Relaxed structures: P63/mmc BN(0001) on I41/a CaWO4(101)

12 cells of BN(0001) on 2 of CaWO4(101), with [5-4-10] along [11-1]; the film is strained by +4.2% and −4.4% in the plane and +0.7% along its normal. The learned potential PET-MAD placed the film on the substrate, for up to three pairs of terminations. DFT then relaxed up to 6 Å on each side of the interface, with the rest of the substrate held and the rest of the film rigid, and the same atoms of each slab alone.

The interface (72 B, 16 Ca, 72 N, 64 O and 16 W atoms), relaxed in r2SCAN+rVV10:
240
Lattice="-2.6108 6.2051 0 -7.8325 -6.2051 0 0 0 50.4" pbc="T T F"
O -6.303 -0.638 6.577
O -1.081 -0.638 6.577
O -4.568 -2.88 7.007
Ca -7.77 1.134 6.997
Ca -2.549 1.134 6.997
O -1.957 3.325 7.007
O -7.097 -3.765 7.496
O -4.486 2.44 7.496
W -5.26 -1.44 7.766
W -2.649 4.766 7.766
O -9.094 -0.343 8.105
O -3.872 -0.343 8.105
O -6.453 0.955 8.829
O -1.232 0.955 8.829
W -7.809 -3.996 9.095
W -5.198 2.209 9.095
O -6.115 -1.834 9.315
O -3.504 4.371 9.315
O -8.674 -2.603 9.816
O -3.452 -2.603 9.816
O -6.514 -4.568 10.191
O -3.903 1.637 10.191
Ca -7.835 -0.41 10.258
Ca -2.614 -0.41 10.258
Ca -5.223 -2.925 11.418
Ca -2.612 3.281 11.418
O -6.477 1.261 11.494
O -1.256 1.261 11.494
O -9.625 -0.705 11.898
O -4.404 -0.705 11.898
O -7.014 -1.484 12.259
O -4.404 4.721 12.259
W -7.832 -5.493 12.629
W -5.222 0.712 12.629
O -6.573 -4.261 12.96
O -3.962 1.944 12.96
O -9.092 -3.072 13.482
O -6.481 3.133 13.482
W -7.832 -1.841 13.813
W -2.611 -1.841 13.813
O -6.04 0.355 14.183
O -0.818 0.355 14.183
O -8.651 -0.424 14.544
O -3.429 -0.424 14.544
O -6.573 -2.384 14.967
Ca -7.832 1.811 14.997
Ca -2.611 1.811 14.997
O -3.962 3.821 14.967
O -9.092 -2.753 16.212
O -3.87 -2.753 16.212
Ca -5.222 -0.742 16.182
Ca -2.611 5.463 16.182
O -7.014 -4.713 16.635
O -4.404 1.492 16.635
O -7.014 0.713 16.996
O -1.793 0.713 16.996
W -7.832 -3.296 17.366
W -5.222 2.909 17.366
O -6.573 -2.064 17.697
O -3.962 4.141 17.697
O -9.092 -0.875 18.219
O -3.87 -0.875 18.219
W -7.832 0.356 18.55
W -2.611 0.356 18.55
O -8.651 -3.653 18.92
O -6.04 2.552 18.92
O -6.04 -4.432 19.282
O -3.429 1.773 19.282
O -6.58 -0.197 19.695
O -1.359 -0.196 19.695
Ca -2.608 4 19.749
Ca -5.218 -2.206 19.755
Ca -7.829 -4.731 20.911
Ca -5.221 1.474 20.91
O -9.127 -0.559 20.971
O -3.902 -0.559 20.977
O -6.978 -2.537 21.392
O -4.368 3.668 21.383
O -4.34 -3.299 21.813
O -1.73 2.909 21.8
W -7.849 -1.13 22.092
W -2.619 -1.129 22.093
O -6.595 0.122 22.362
O -1.368 0.128 22.364
O -6.573 -4.803 23.063
O -3.959 1.409 23.061
W -2.597 2.548 23.343
W -5.205 -3.671 23.357
O -8.594 -1.382 23.674
O -3.367 -1.38 23.673
O -5.905 -2.242 24.136
O -3.305 3.983 24.103
Ca -5.271 -0.056 24.216
Ca -0.064 -0.037 24.233
O -6.747 1.767 24.541
O -1.528 1.787 24.532
N -4.987 -0.396 27.037
B -5.547 -1.779 27.147
B -3.577 -0.216 27.136
N -0.849 0.114 27.107
N -6.726 -4.539 27.177
B -7.505 -3.314 27.211
N -4.768 -2.988 27.199
N -6.944 -1.949 27.229
N -2.814 -1.436 27.173
N -9.122 -0.917 27.233
B -9.893 0.302 27.217
B -5.768 0.825 27.195
N -3.028 1.149 27.18
B -1.628 1.345 27.153
B -7.932 1.851 27.212
N -5.204 2.183 27.2
B -3.804 2.369 27.202
B -5.981 3.401 27.175
N -3.246 3.732 27.232
B -1.847 3.912 27.241
B -4.024 4.943 27.177
N -8.899 -3.503 27.263
B -7.718 -0.735 27.256
N -7.16 0.628 27.287
B -6.651 -4.486 30.478
B -8.825 -3.452 30.472
N -7.425 -3.267 30.479
B -4.693 -2.935 30.465
B -6.867 -1.9 30.477
N -5.467 -1.715 30.468
B -2.734 -1.382 30.459
B -9.044 -0.868 30.477
N -7.644 -0.682 30.481
B -4.911 -0.348 30.466
N -3.51 -0.164 30.456
B -0.775 0.168 30.469
N -9.818 0.352 30.471
B -7.087 0.685 30.474
N -5.686 0.871 30.465
B -2.951 1.203 30.461
N -1.55 1.386 30.469
N -7.861 1.903 30.476
B -5.128 2.238 30.461
N -3.728 2.42 30.461
N -5.904 3.456 30.462
B -3.17 3.787 30.463
N -1.77 3.971 30.476
N -3.944 5.007 30.462
N -6.782 -4.543 33.72
N -8.958 -3.509 33.72
B -7.558 -3.324 33.72
N -4.824 -2.992 33.72
N -7 -1.958 33.72
B -5.6 -1.773 33.72
N -2.866 -1.44 33.72
N -9.176 -0.923 33.72
B -7.776 -0.739 33.72
N -5.042 -0.406 33.72
B -3.642 -0.222 33.72
N -0.908 0.111 33.72
B -9.951 0.295 33.72
N -7.218 0.628 33.72
B -5.818 0.812 33.72
N -3.084 1.145 33.72
B -1.684 1.33 33.72
B -7.993 1.847 33.72
N -5.259 2.179 33.72
B -3.859 2.364 33.72
B -6.035 3.398 33.72
N -3.301 3.731 33.72
B -1.901 3.915 33.72
B -4.077 4.949 33.72
B -6.777 -4.538 36.978
B -8.952 -3.504 36.978
N -7.553 -3.319 36.978
B -4.819 -2.987 36.978
B -6.994 -1.953 36.978
N -5.594 -1.768 36.978
B -2.86 -1.435 36.978
B -9.17 -0.918 36.978
N -7.77 -0.734 36.978
B -5.036 -0.401 36.978
N -3.636 -0.217 36.978
B -0.902 0.116 36.978
N -9.946 0.3 36.978
B -7.212 0.633 36.978
N -5.812 0.817 36.978
B -3.078 1.15 36.978
N -1.678 1.334 36.978
N -7.988 1.851 36.978
B -5.254 2.184 36.978
N -3.854 2.369 36.978
N -6.03 3.403 36.978
B -3.296 3.735 36.978
N -1.896 3.92 36.978
N -4.071 4.954 36.978
N -6.808 -4.561 40.331
B -7.584 -3.342 40.331
N -4.85 -3.01 40.331
N -7.026 -1.975 40.331
B -5.626 -1.791 40.331
N -2.892 -1.458 40.331
N -9.201 -0.941 40.331
B -7.801 -0.757 40.331
N -5.068 -0.424 40.331
B -3.667 -0.24 40.331
N -0.934 0.093 40.331
B -9.977 0.277 40.331
N -7.243 0.61 40.331
B -5.843 0.794 40.331
N -3.109 1.127 40.331
B -1.709 1.311 40.331
B -8.019 1.829 40.331
N -5.285 2.161 40.331
B -3.885 2.346 40.331
N -1.151 2.679 40.331
B -6.061 3.38 40.331
N -3.327 3.713 40.331
B -1.927 3.897 40.331
B -4.103 4.931 40.331
B -6.735 -4.533 43.686
B -8.911 -3.499 43.686
N -7.511 -3.315 43.685
B -4.777 -2.982 43.686
B -6.953 -1.948 43.686
N -5.553 -1.764 43.685
B -2.819 -1.431 43.686
B -9.128 -0.914 43.686
N -7.729 -0.73 43.685
B -4.995 -0.397 43.686
N -3.595 -0.213 43.685
B -0.861 0.121 43.686
N -9.905 0.305 43.685
B -7.17 0.638 43.686
N -5.771 0.822 43.685
B -3.036 1.155 43.686
N -1.637 1.339 43.685
N -7.947 1.856 43.685
B -5.212 2.189 43.686
N -3.813 2.373 43.685
N -5.989 3.407 43.685
B -3.254 3.74 43.686
N -1.855 3.924 43.685
N -4.03 4.958 43.685

The strained slab of P63/mmc BN(0001) alone (72 B and 72 N atoms), relaxed in r2SCAN+rVV10:
144
Lattice="-2.6108 6.2051 0 -7.8325 -6.2051 0 0 0 30.24" pbc="T T F"
N -6.715 -4.556 6.814
N -8.891 -3.521 6.814
B -7.491 -3.337 6.816
N -4.757 -3.004 6.813
N -6.933 -1.97 6.814
B -5.533 -1.786 6.816
N -2.8 -1.453 6.814
N -9.11 -0.936 6.814
B -7.709 -0.752 6.816
N -4.975 -0.419 6.813
B -3.575 -0.235 6.816
N -0.841 0.098 6.814
B -9.884 0.283 6.816
N -7.15 0.615 6.814
B -5.75 0.799 6.816
N -3.016 1.132 6.813
B -1.616 1.317 6.816
B -7.926 1.834 6.816
N -5.192 2.166 6.813
B -3.792 2.351 6.816
B -5.968 3.384 6.816
N -3.234 3.718 6.814
B -1.834 3.902 6.816
B -4.01 4.936 6.815
B -6.646 -4.492 10.149
B -8.821 -3.458 10.149
N -7.421 -3.273 10.15
B -4.688 -2.94 10.15
B -6.864 -1.906 10.149
N -5.464 -1.722 10.15
B -2.73 -1.389 10.149
B -9.04 -0.872 10.15
N -7.64 -0.687 10.15
B -4.906 -0.355 10.149
N -3.506 -0.17 10.149
B -0.772 0.162 10.149
N -9.815 0.347 10.15
B -7.082 0.679 10.15
N -5.681 0.864 10.15
B -2.948 1.197 10.149
N -1.547 1.381 10.149
N -7.857 1.898 10.15
B -5.123 2.231 10.15
N -3.723 2.415 10.149
N -5.899 3.449 10.149
B -3.165 3.782 10.15
N -1.765 3.966 10.15
N -3.941 5 10.149
N -6.691 -4.5 13.493
N -8.867 -3.466 13.493
B -7.467 -3.282 13.493
N -4.733 -2.949 13.493
N -6.909 -1.915 13.493
B -5.509 -1.73 13.493
N -2.775 -1.398 13.493
N -9.085 -0.881 13.493
B -7.685 -0.696 13.493
N -4.951 -0.364 13.493
B -3.551 -0.179 13.493
N -0.817 0.154 13.493
B -9.861 0.338 13.493
N -7.127 0.671 13.493
B -5.727 0.855 13.493
N -2.993 1.188 13.493
B -1.593 1.372 13.493
B -7.902 1.889 13.493
N -5.168 2.222 13.493
B -3.769 2.406 13.493
B -5.944 3.441 13.493
N -3.21 3.773 13.493
B -1.811 3.958 13.493
B -3.986 4.992 13.493
B -6.686 -4.495 16.751
B -8.862 -3.461 16.751
N -7.462 -3.277 16.751
B -4.728 -2.944 16.751
B -6.903 -1.91 16.751
N -5.504 -1.725 16.751
B -2.77 -1.393 16.751
B -9.079 -0.876 16.751
N -7.679 -0.691 16.751
B -4.945 -0.359 16.751
N -3.545 -0.174 16.751
B -0.812 0.159 16.751
N -9.855 0.343 16.751
B -7.121 0.676 16.751
N -5.721 0.86 16.751
B -2.987 1.193 16.751
N -1.587 1.377 16.751
N -7.897 1.894 16.751
B -5.163 2.227 16.751
N -3.763 2.411 16.751
N -5.939 3.445 16.751
B -3.205 3.778 16.751
N -1.805 3.963 16.751
N -3.981 4.997 16.751
N -6.717 -4.518 20.104
N -8.893 -3.484 20.104
B -7.493 -3.3 20.104
N -4.759 -2.967 20.104
N -6.935 -1.933 20.104
B -5.535 -1.748 20.104
N -2.801 -1.416 20.104
N -9.111 -0.899 20.104
B -7.71 -0.714 20.104
N -4.977 -0.381 20.104
B -3.577 -0.197 20.104
N -0.843 0.136 20.104
B -9.886 0.32 20.104
N -7.152 0.653 20.104
B -5.752 0.837 20.104
N -3.019 1.17 20.104
B -1.619 1.354 20.104
B -7.928 1.871 20.104
N -5.194 2.204 20.104
B -3.794 2.388 20.104
B -5.97 3.423 20.104
N -3.236 3.755 20.104
B -1.836 3.94 20.104
B -4.012 4.974 20.104
B -6.644 -4.49 23.459
B -8.82 -3.456 23.459
N -7.421 -3.272 23.458
B -4.686 -2.939 23.459
B -6.862 -1.905 23.459
N -5.463 -1.721 23.458
B -2.728 -1.388 23.459
B -9.038 -0.871 23.459
N -7.638 -0.687 23.458
B -4.904 -0.354 23.459
N -3.504 -0.17 23.458
B -0.77 0.163 23.459
N -9.814 0.347 23.458
B -7.08 0.68 23.459
N -5.68 0.864 23.458
B -2.946 1.197 23.459
N -1.546 1.381 23.458
N -7.856 1.898 23.458
B -5.121 2.232 23.459
N -3.722 2.416 23.458
N -5.898 3.45 23.458
B -3.163 3.783 23.459
N -1.764 3.967 23.458
N -3.94 5.001 23.458
